Relaxed structures from a DFT study of an N vacancy near the interface of Si3N4 on Si(001)

They can include metastable forms and reference structures, such as a clean host or a free molecule. Learned potentials proposed many of the starting structures, and made any amorphous part.

A periodic cell (H18N71Si163, charge +1), relaxed in r2SCAN:
252
Lattice="11.5491 0 0 0 11.5491 0 0.5542 0.4135 28.1478" pbc="T T T"
H 7.406 2.502 0.061
N 7.042 3.465 0.074
N 11.526 5.132 0.054
Si 6.557 8.895 0.069
N 6.542 10.59 0.122
H 0.25 6.07 0.324
N 4.194 3.988 0.353
H 7.132 6.519 0.41
N 4.174 0.199 0.574
Si 9.732 0.454 0.79
Si 10.029 4.622 0.923
Si 9.715 8.456 0.948
Si 2.635 3.517 1.062
Si 5.752 3.777 1.18
Si 2.555 11.533 1.231
Si 2.844 7.732 1.338
Si 5.659 11.391 1.421
Si 5.226 7.807 1.603
Si 10.014 2.398 2.173
Si 2.19 5.661 2.327
Si 9.827 6.403 2.367
Si 5.929 5.764 2.549
Si 9.648 10.198 2.463
Si 2.326 1.861 2.644
Si 6.029 1.903 2.565
Si 2.176 9.651 2.57
Si 5.742 9.672 2.952
Si 0.249 2.164 3.743
Si 8.079 2.167 3.701
Si 0.236 6.044 3.692
Si 7.93 6.047 3.774
Si 0.113 9.875 3.757
Si 3.997 5.759 3.899
Si 4.176 1.927 4.037
Si 7.857 9.849 3.954
Si 3.851 9.731 4.22
Si 0.21 4.101 5.1
Si 7.962 4.071 5.112
Si 0.199 7.918 5.134
Si 0.197 0.233 5.162
Si 7.925 0.278 5.215
Si 7.888 7.885 5.24
Si 4.071 3.912 5.304
Si 3.973 7.697 5.319
Si 4.026 0.124 5.483
Si 9.856 4.053 6.513
Si 9.843 0.183 6.584
Si 2.083 4.021 6.56
Si 6.047 4.027 6.555
Si 2.044 7.839 6.613
Si 5.958 7.835 6.593
Si 9.841 7.852 6.551
Si 2.032 0.199 6.675
Si 6.037 0.187 6.671
Si 9.832 2.146 7.912
Si 9.831 5.943 7.936
Si 9.832 9.769 7.939
Si 2.053 2.145 7.981
Si 5.994 2.143 7.975
Si 2.07 5.923 7.957
Si 5.984 5.927 7.955
Si 2.085 9.764 7.967
Si 5.991 9.756 7.965
Si 4.022 2.148 9.288
Si 7.925 2.144 9.311
Si 11.702 2.144 9.346
Si 4.023 5.949 9.283
Si 7.901 5.942 9.31
Si 11.728 5.924 9.338
Si 0.186 9.739 9.347
Si 7.904 9.736 9.329
Si 4.035 9.771 9.299
Si 4.024 0.181 10.591
Si 7.9 0.177 10.597
Si 11.727 0.168 10.62
Si 4.006 4.061 10.678
Si 7.888 4.058 10.713
Si 11.726 4.051 10.742
Si 4.023 7.841 10.694
Si 7.88 7.816 10.735
Si 11.739 7.811 10.745
Si 5.956 0.215 11.918
Si 2.109 0.201 11.955
Si 5.919 4.073 12.043
Si 9.807 11.663 11.957
Si 2.119 4.069 12.098
Si 9.804 4.059 12.088
Si 2.129 7.825 12.124
Si 5.922 7.825 12.099
Si 9.804 7.775 12.103
Si 9.81 2.045 13.262
Si 5.882 2.114 13.315
Si 9.798 9.752 13.345
Si 2.078 9.854 13.329
Si 5.971 9.868 13.279
Si 2.146 2.094 13.36
Si 2.144 5.919 13.604
Si 5.877 5.903 13.557
Si 9.804 5.906 13.588
Si 7.858 1.998 14.522
Si 11.723 2.021 14.6
Si 4.042 10.028 14.584
Si 7.864 9.729 14.667
Si 11.706 9.778 14.706
Si 4.025 2.174 14.799
Si 7.809 5.829 14.91
Si 11.761 5.915 14.986
Si 4.023 5.911 15.123
Si 7.846 11.701 15.927
Si 4.102 8.215 15.969
Si 11.637 11.719 16.023
Si 7.868 3.721 16.063
Si 11.695 3.786 16.112
Si 7.762 7.851 16.127
Si 4.007 0.278 16.165
Si 11.829 7.975 16.233
Si 3.989 3.767 16.593
H 9.603 9.784 17.139
Si 9.679 0.673 17.285
Si 9.773 3.144 17.3
Si 9.728 8.292 17.285
Si 5.899 8.504 17.444
Si 2.332 8.679 17.391
Si 6.04 11.665 17.412
Si 1.964 11.784 17.43
Si 6.203 3.152 17.636
Si 1.768 3.282 17.752
N 6.072 10.091 18.191
N 2.085 10.239 18.282
N 6.342 1.501 18.492
N 1.553 1.626 18.529
N 2.732 7.43 18.545
H 6.351 6.592 18.732
N 5.641 7.319 18.691
N 9.763 3.956 18.913
N 6.666 4.256 18.944
H 11.553 7.179 18.923
H 6.813 10.045 18.902
N 1.286 4.48 18.978
N 3.972 5.073 19.379
Si 4.156 6.811 19.354
Si 9.887 11.147 19.406
N 11.1 9.892 19.465
Si 1.329 7.332 19.551
Si 9.804 8.7 19.585
Si 8.212 4.019 19.758
Si 11.28 4.228 19.784
Si 1.215 10.145 19.803
Si 0.701 1.36 20.095
Si 5.328 4.244 20.096
N 8.703 10.05 20.095
Si 2.445 4.886 20.244
N 10.582 0.839 20.323
Si 6.431 1.662 20.253
H 9.964 1.643 20.38
N 1.599 8.729 20.576
N 5.08 2.66 20.682
N 11.919 2.905 20.722
N 7.8 2.62 20.772
N 1.739 6.328 20.824
N 1.539 11.532 20.836
H 3.987 10.205 20.912
N 9.292 7.757 20.976
N 8.366 5.049 21.125
N 4.153 7.187 21.122
H 6.097 8.62 21.092
N 10.925 5.107 21.277
H 6.535 5.772 21.394
N 5.991 0.537 21.536
N 5.77 5.115 21.49
Si 2.584 7.723 21.522
Si 8.332 9.185 21.563
Si 9.553 6.157 21.672
N 3.1 4.362 21.775
N 6.612 9.194 21.762
N 3.973 10.394 21.916
Si 11.197 3.585 22.107
Si 4.313 5.708 22.098
Si 4.869 1.77 22.152
Si 8.119 3.675 22.174
Si 2.628 11.475 22.224
H 11.646 8.596 22.337
Si 5.695 10.554 22.317
N 3.156 1.57 22.387
N 9.676 3.041 22.67
Si 2.521 3.129 22.834
H 10.945 11.549 22.767
N 11.372 7.957 23.073
N 2.477 8.079 23.119
N 0.827 3.092 23.226
N 9.004 9.495 23.196
N 9.279 6.463 23.41
N 7.415 4.292 23.644
N 10.761 11.81 23.745
Si 9.689 1.802 23.829
N 5.458 2.023 23.813
N 4.477 5.801 23.794
Si 9.875 8.066 23.818
N 2.03 10.826 23.787
N 8.26 0.867 23.86
Si 1.177 7.418 23.945
N 6.071 10.794 24.027
N 1.549 5.798 24.075
H 4.501 7.926 24.204
Si 9.082 10.919 24.201
Si 2.684 9.248 24.333
Si 6.605 0.871 24.45
N 3.121 3.53 24.387
Si 5.988 5.065 24.38
H 0.827 5.247 24.537
Si 8.391 5.486 24.528
Si 3.055 5.242 24.696
N 4.312 8.764 24.749
Si 0.828 11.612 24.783
Si 0.575 2.828 24.884
N 6.971 6.324 25.017
N 10.433 2.46 25.149
Si 4.501 2.783 25.096
N 1.418 8.448 25.335
Si 5.565 9.733 25.331
N 1.398 1.515 25.513
N 10.103 8.354 25.541
N 5.376 4.15 25.706
N 12.025 4.175 25.912
N 8.726 10.683 25.857
N 9.17 4.911 25.959
N 11.827 10.751 26.09
N 6.605 0.979 26.185
Si 10.366 3.753 26.215
Si 11.651 9.053 26.241
N 3.986 1.746 26.341
N 6.866 8.745 26.347
N 3.028 5.459 26.43
Si 8.756 9.053 26.383
Si 6.489 6.921 26.536
N 4.699 10.589 26.495
Si 5.069 0.614 27.011
Si 2.369 1.753 26.953
Si 4.694 5.194 26.957
H 4.053 10.04 27.045
Si 8.002 11.865 27.039
Si 1.568 4.699 27.12
H 10.27 3.281 27.594
Si 8.662 5.089 27.65
N 7.716 6.496 27.649
N 9.07 1.258 27.849
Si 11.989 11.105 27.796
N 2.175 3.269 27.868
H 3.053 8.311 28.04
N 11.593 9.28 27.99
N 2.041 11.915 27.974
N 8.823 8.926 28.078

A periodic cell (H18N71Si163, charge +1), relaxed in r2SCAN:
252
Lattice="11.5491 0 0 0 11.5491 0 0.5542 0.4135 28.1478" pbc="T T T"
H 7.253 2.535 0.023
N 6.878 3.493 0.029
Si 6.533 8.945 0.012
N 11.409 4.992 0.131
N 6.548 10.636 0.097
N 4.162 0.252 0.543
H 0.232 5.853 0.516
N 4.069 3.916 0.567
Si 9.698 0.455 0.809
Si 9.87 4.563 0.973
Si 9.684 8.458 0.955
Si 2.552 0.017 1.216
Si 5.698 3.816 1.236
Si 2.815 7.766 1.323
Si 2.528 3.585 1.353
Si 5.65 11.429 1.397
Si 5.202 7.841 1.537
Si 9.921 2.374 2.229
Si 2.142 5.766 2.434
Si 9.76 6.396 2.372
Si 5.9 5.829 2.521
Si 9.605 10.197 2.471
Si 5.994 1.923 2.588
Si 2.152 9.682 2.56
Si 2.209 1.804 2.73
Si 5.708 9.694 2.915
Si 0.157 6.071 3.73
Si 0.148 2.154 3.812
Si 8.018 2.158 3.756
Si 7.879 6.064 3.789
Si 0.08 9.896 3.755
Si 4.003 5.804 3.931
Si 4.128 1.952 4.049
Si 7.81 9.859 3.955
Si 3.831 9.758 4.206
Si 0.169 4.117 5.127
Si 7.92 4.087 5.129
Si 0.139 0.223 5.204
Si 7.882 0.269 5.244
Si 0.155 7.95 5.152
Si 4.04 3.938 5.315
Si 3.949 7.739 5.336
Si 7.849 7.903 5.251
Si 3.99 0.139 5.489
Si 9.815 4.068 6.532
Si 9.794 0.18 6.62
Si 2.053 4.04 6.572
Si 6.014 4.039 6.574
Si 2.012 7.861 6.62
Si 5.93 7.857 6.613
Si 9.801 7.877 6.566
Si 1.998 0.21 6.688
Si 5.996 0.198 6.69
Si 9.804 2.157 7.928
Si 9.805 5.961 7.945
Si 2.03 2.159 7.99
Si 5.97 2.154 7.99
Si 2.047 5.943 7.964
Si 5.959 5.943 7.966
Si 2.059 9.779 7.982
Si 5.964 9.771 7.986
Si 9.798 9.776 7.972
Si 3.999 2.16 9.301
Si 7.903 2.156 9.327
Si 11.705 5.94 9.343
Si 4.001 5.964 9.291
Si 7.88 5.957 9.319
Si 4.011 9.782 9.313
Si 11.681 2.157 9.357
Si 7.875 9.749 9.353
Si 11.712 9.752 9.363
Si 4.012 0.191 10.601
Si 7.888 0.191 10.615
Si 11.713 0.182 10.635
Si 3.992 4.077 10.684
Si 7.876 4.074 10.721
Si 11.712 4.068 10.746
Si 7.865 7.825 10.747
Si 4.009 7.852 10.704
Si 11.724 7.823 10.753
Si 5.945 0.227 11.929
Si 2.101 0.208 11.964
Si 5.909 4.09 12.046
Si 9.797 11.675 11.975
Si 2.107 4.084 12.101
Si 9.795 4.077 12.095
Si 2.115 7.834 12.127
Si 5.912 7.832 12.105
Si 9.793 7.788 12.111
Si 5.881 2.131 13.316
Si 9.808 2.064 13.27
Si 2.072 9.857 13.335
Si 5.974 9.872 13.281
Si 2.145 2.106 13.356
Si 9.797 9.759 13.359
Si 2.14 5.934 13.606
Si 5.88 5.915 13.563
Si 9.802 5.922 13.597
Si 7.855 2.022 14.528
Si 11.73 2.023 14.598
Si 4.045 10.018 14.576
Si 7.863 9.736 14.678
Si 11.709 9.777 14.72
Si 4.026 2.194 14.792
Si 7.811 5.848 14.921
Si 11.764 5.926 14.991
Si 4.027 5.927 15.118
Si 7.855 11.718 15.918
Si 4.126 8.219 15.981
Si 11.646 11.723 16.025
Si 4.014 0.278 16.123
Si 7.879 3.745 16.075
Si 11.729 3.791 16.099
Si 7.772 7.866 16.151
Si 11.847 7.976 16.252
Si 4.004 3.809 16.569
H 9.617 9.785 17.14
Si 9.685 0.674 17.285
Si 9.809 3.149 17.278
Si 9.745 8.295 17.307
Si 2.367 8.677 17.406
Si 6.033 11.699 17.375
Si 1.999 11.784 17.401
Si 5.913 8.532 17.473
Si 6.181 3.224 17.632
Si 1.825 3.31 17.73
N 6.079 10.138 18.181
N 2.118 10.245 18.268
N 6.288 1.552 18.435
N 1.643 1.64 18.482
N 2.785 7.437 18.567
H 6.403 6.686 18.83
N 5.671 7.389 18.763
N 9.827 3.991 18.872
N 6.669 4.335 18.942
N 1.361 4.527 18.944
H 11.594 7.175 18.915
H 6.817 10.104 18.895
N 4.039 5.106 19.447
Si 4.197 6.838 19.423
Si 9.936 11.148 19.4
N 11.139 9.881 19.45
Si 1.366 7.329 19.552
Si 9.829 8.702 19.611
Si 8.245 4.056 19.659
Si 11.354 4.246 19.754
Si 1.252 10.142 19.797
Si 0.797 1.365 20.042
N 8.757 10.068 20.125
N 10.685 0.867 20.218
Si 6.431 1.678 20.186
Si 5.394 4.306 20.185
Si 2.494 4.894 20.27
H 10.062 1.652 20.378
N 7.846 2.596 20.593
N 1.641 8.729 20.567
N 5.12 2.702 20.674
N 0.534 2.922 20.659
N 1.761 6.327 20.83
N 1.601 11.533 20.81
H 3.995 10.223 20.862
N 9.299 7.744 20.983
H 6.138 8.651 21.023
N 8.407 5.02 21.087
N 4.175 7.169 21.21
N 10.965 5.059 21.269
N 5.998 0.552 21.476
Si 2.592 7.717 21.54
H 6.56 5.755 21.638
Si 8.354 9.2 21.59
N 5.802 5.086 21.678
Si 9.599 6.133 21.675
N 6.627 9.204 21.727
N 3.115 4.378 21.828
N 3.995 10.383 21.872
Si 8.323 3.549 21.976
Si 11.264 3.48 22.034
Si 4.899 1.791 22.115
Si 4.321 5.703 22.235
Si 2.666 11.465 22.219
Si 5.707 10.564 22.26
N 3.189 1.57 22.37
N 9.813 2.742 22.366
H 11.578 8.733 22.446
Si 2.514 3.105 22.826
H 11.028 11.554 22.785
N 11.302 7.959 23.041
N 2.418 8.062 23.129
N 0.832 3.059 23.223
N 8.963 9.512 23.23
N 9.281 6.392 23.415
N 8.013 3.75 23.692
N 8.248 0.907 23.839
N 5.491 2.048 23.769
Si 9.813 8.057 23.823
N 2.115 10.827 23.801
N 10.902 11.502 23.796
Si 9.134 2.375 23.883
Si 1.093 7.434 23.93
N 4.226 5.933 23.956
N 6.041 10.822 23.976
N 1.336 5.787 24.085
H 4.454 7.929 24.204
Si 9.241 11.042 24.168
Si 2.672 9.235 24.321
Si 6.613 0.866 24.41
N 3.09 3.529 24.377
H 0.555 5.253 24.437
Si 8.388 5.271 24.45
Si 2.816 5.224 24.715
N 4.304 8.797 24.71
Si 0.809 11.521 24.749
Si 11.99 2.74 24.836
N 7.009 6.174 24.866
Si 4.497 2.767 24.987
N 10.292 2.494 25.072
Si 5.42 5.662 25.165
N 1.399 8.432 25.328
Si 5.566 9.762 25.261
N 1.322 1.479 25.493
N 10.101 8.371 25.548
N 11.948 4.049 25.946
N 5.151 4.104 25.896
N 8.822 10.799 25.851
N 9.113 4.866 25.996
N 11.902 10.72 26.139
N 6.606 0.993 26.155
N 3.98 1.677 26.229
N 6.959 8.823 26.231
Si 10.291 3.695 26.261
Si 6.635 7.054 26.344
Si 11.654 9.039 26.259
Si 8.805 9.178 26.339
N 2.831 5.459 26.45
N 4.765 10.557 26.514
Si 2.374 1.677 26.845
Si 5.087 0.603 26.978
H 4.06 10.015 26.995
Si 8.022 11.917 27.008
Si 3.995 4.329 27.146
Si 1.417 4.675 27.118
Si 8.534 5.092 27.637
N 7.62 6.527 27.632
H 10.236 3.255 27.653
N 2.471 3.35 27.726
Si 11.977 11.097 27.815
N 9.042 1.316 27.881
N 2.021 0.415 27.982
H 2.97 8.298 28.037
N 8.801 8.94 28.047
N 11.571 9.267 28.02
H 8.135 7.267 28.103

A periodic cell (H18N71Si163, net moment 1 μB), relaxed in r2SCAN:
252
Lattice="11.5491 0 0 0 11.5491 0 0.5542 0.4135 28.1478" pbc="T T T"
H 7.322 2.493 0.027
Si 6.513 8.877 0.034
N 6.959 3.456 0.054
N 11.464 5.089 0.066
N 6.561 10.569 0.139
H 0.148 6.054 0.274
N 4.14 4.02 0.391
N 4.165 0.193 0.583
Si 9.71 0.45 0.801
Si 9.976 4.591 0.955
Si 9.678 8.44 0.957
Si 2.592 3.517 1.084
Si 5.703 3.781 1.19
Si 2.55 11.537 1.248
Si 2.817 7.732 1.345
Si 5.653 11.374 1.418
Si 5.202 7.798 1.582
Si 9.984 2.383 2.199
Si 2.155 5.665 2.338
Si 9.791 6.392 2.381
Si 5.91 5.774 2.523
Si 9.605 10.192 2.466
Si 6.002 1.896 2.564
Si 2.155 9.652 2.58
Si 2.308 1.86 2.664
Si 5.711 9.656 2.947
Si 8.046 2.166 3.712
Si 0.206 6.052 3.699
Si 0.228 2.163 3.758
Si 7.893 6.048 3.777
Si 0.083 9.877 3.754
Si 3.984 5.761 3.893
Si 4.16 1.929 4.049
Si 7.82 9.846 3.961
Si 3.83 9.73 4.227
Si 0.188 4.107 5.105
Si 7.934 4.076 5.116
Si 0.174 7.925 5.138
Si 0.171 0.232 5.167
Si 7.896 0.276 5.22
Si 7.862 7.884 5.246
Si 4.051 3.92 5.306
Si 3.952 7.694 5.321
Si 4.004 0.124 5.49
Si 9.832 4.059 6.514
Si 9.817 0.188 6.587
Si 2.064 4.029 6.562
Si 6.024 4.033 6.562
Si 2.023 7.846 6.615
Si 5.934 7.84 6.599
Si 9.817 7.86 6.554
Si 2.009 0.203 6.679
Si 6.013 0.192 6.68
Si 9.811 2.153 7.914
Si 9.813 5.95 7.936
Si 9.811 9.776 7.943
Si 5.974 2.15 7.98
Si 2.033 2.152 7.983
Si 2.05 5.931 7.959
Si 5.966 5.934 7.96
Si 2.066 9.77 7.972
Si 5.972 9.76 7.97
Si 4.002 2.158 9.292
Si 7.907 2.154 9.314
Si 11.682 2.154 9.349
Si 11.709 5.934 9.34
Si 4.004 5.96 9.286
Si 7.885 5.952 9.312
Si 7.886 9.746 9.333
Si 4.018 9.781 9.303
Si 11.716 9.75 9.35
Si 4.011 0.191 10.594
Si 7.886 0.188 10.599
Si 11.71 0.18 10.625
Si 3.991 4.074 10.68
Si 7.875 4.07 10.714
Si 11.709 4.063 10.744
Si 7.869 7.826 10.736
Si 11.721 7.822 10.746
Si 4.009 7.852 10.697
Si 5.944 0.23 11.92
Si 2.097 0.212 11.956
Si 5.907 4.09 12.041
Si 9.791 11.677 11.964
Si 2.104 4.084 12.099
Si 9.789 4.075 12.092
Si 2.113 7.838 12.121
Si 5.912 7.836 12.097
Si 9.789 7.79 12.108
Si 5.874 2.132 13.313
Si 9.797 2.062 13.266
Si 2.064 9.864 13.329
Si 5.966 9.878 13.275
Si 2.137 2.108 13.356
Si 9.784 9.767 13.352
Si 2.132 5.937 13.602
Si 5.871 5.919 13.557
Si 9.792 5.922 13.593
Si 7.845 2.023 14.529
Si 11.717 2.031 14.595
Si 4.036 10.033 14.57
Si 7.851 9.748 14.677
Si 11.695 9.791 14.711
Si 4.018 2.198 14.793
Si 7.799 5.849 14.919
Si 11.752 5.933 14.987
Si 4.017 5.934 15.116
Si 7.836 11.727 15.929
Si 4.102 8.233 15.97
Si 11.63 11.735 16.024
Si 4.005 0.287 16.132
Si 7.86 3.744 16.078
Si 11.706 3.799 16.098
Si 7.758 7.872 16.141
Si 11.82 7.991 16.241
Si 3.988 3.809 16.577
H 9.592 9.8 17.132
Si 9.67 0.689 17.289
Si 9.788 3.163 17.289
Si 9.723 8.311 17.306
Si 2.334 8.692 17.39
Si 6.018 11.702 17.402
Si 1.98 11.797 17.403
Si 5.893 8.534 17.456
Si 6.17 3.208 17.647
Si 1.795 3.315 17.733
N 6.063 10.13 18.187
N 2.096 10.257 18.263
N 6.272 1.547 18.477
N 1.617 1.648 18.487
N 2.738 7.439 18.535
N 5.637 7.365 18.716
H 6.347 6.638 18.757
N 9.798 4.001 18.883
N 6.654 4.325 18.945
N 1.319 4.53 18.941
H 11.555 7.176 18.899
H 6.801 10.089 18.902
N 3.998 5.103 19.415
Si 4.153 6.841 19.381
N 11.114 9.902 19.437
Si 9.912 11.165 19.406
Si 1.328 7.333 19.534
Si 9.809 8.719 19.614
Si 8.224 4.06 19.689
Si 11.321 4.25 19.771
Si 1.228 10.162 19.794
Si 0.778 1.373 20.058
N 8.735 10.081 20.127
N 10.664 0.875 20.232
Si 6.427 1.689 20.24
Si 5.362 4.316 20.169
Si 2.458 4.898 20.258
H 10.044 1.657 20.413
N 1.592 8.736 20.544
N 7.847 2.607 20.631
N 5.137 2.728 20.74
N 0.504 2.93 20.667
N 1.728 6.337 20.814
N 1.591 11.543 20.819
H 4.002 10.248 20.894
N 9.286 7.759 20.986
H 6.122 8.681 21.029
N 8.394 5.032 21.108
N 4.125 7.225 21.14
N 10.945 5.065 21.289
N 6.004 0.566 21.534
H 6.509 5.896 21.491
Si 2.55 7.745 21.521
N 5.773 5.208 21.576
Si 8.343 9.217 21.602
Si 9.584 6.151 21.694
N 6.617 9.217 21.742
N 3.106 4.394 21.799
N 3.99 10.407 21.903
Si 8.331 3.571 22.018
Si 11.262 3.486 22.062
Si 4.904 1.802 22.187
Si 4.271 5.77 22.161
Si 2.658 11.49 22.245
Si 5.703 10.569 22.313
N 3.185 1.594 22.381
N 9.807 2.752 22.41
H 11.586 8.715 22.448
Si 2.537 3.139 22.849
H 11.003 11.579 22.835
N 11.303 7.944 23.042
N 2.407 8.1 23.109
N 0.854 3.065 23.224
N 8.969 9.537 23.228
N 9.249 6.436 23.426
N 8.046 3.814 23.745
Si 9.816 8.082 23.826
N 2.107 10.849 23.824
N 10.886 11.519 23.847
N 8.242 0.938 23.924
N 5.449 2.007 23.857
Si 9.144 2.404 23.948
N 4.284 5.973 23.87
Si 1.108 7.432 23.933
N 6.052 10.786 24.029
N 1.429 5.804 24.087
Si 9.224 11.05 24.212
H 4.426 7.856 24.291
Si 2.665 9.247 24.331
N 3.119 3.563 24.396
Si 5.75 5.08 24.368
Si 6.592 0.848 24.482
H 0.689 5.26 24.52
Si 8.419 5.353 24.532
Si 2.931 5.273 24.727
N 4.279 8.756 24.755
Si 0.806 11.551 24.793
Si 0.492 2.778 24.852
N 6.958 6.179 24.945
N 10.334 2.564 25.093
Si 4.473 2.786 25.113
N 1.381 8.446 25.323
Si 5.546 9.713 25.313
N 1.318 1.499 25.542
N 10.085 8.364 25.548
N 5.302 4.154 25.767
N 12.033 4.13 25.908
N 8.749 10.733 25.868
N 9.188 4.941 26.035
N 6.576 0.97 26.22
N 11.883 10.724 26.161
N 3.939 1.718 26.337
Si 10.388 3.783 26.264
N 6.873 8.706 26.303
Si 11.636 9.043 26.261
Si 8.748 9.104 26.346
N 2.958 5.478 26.466
Si 6.502 6.855 26.473
N 4.728 10.557 26.526
Si 5.036 0.604 27.013
Si 2.321 1.741 26.953
Si 4.634 5.207 26.978
H 4.019 10.023 27.011
Si 7.995 11.87 27.047
Si 1.531 4.67 27.137
H 10.331 3.28 27.638
Si 8.6 5.079 27.691
N 7.632 6.471 27.701
Si 11.991 11.082 27.839
N 9.043 1.282 27.875
N 2.149 3.254 27.894
H 8.187 7.257 28.043
N 11.566 9.245 28.026
N 2.027 11.917 28.012
H 3.008 8.316 28.052
N 8.789 8.876 28.054
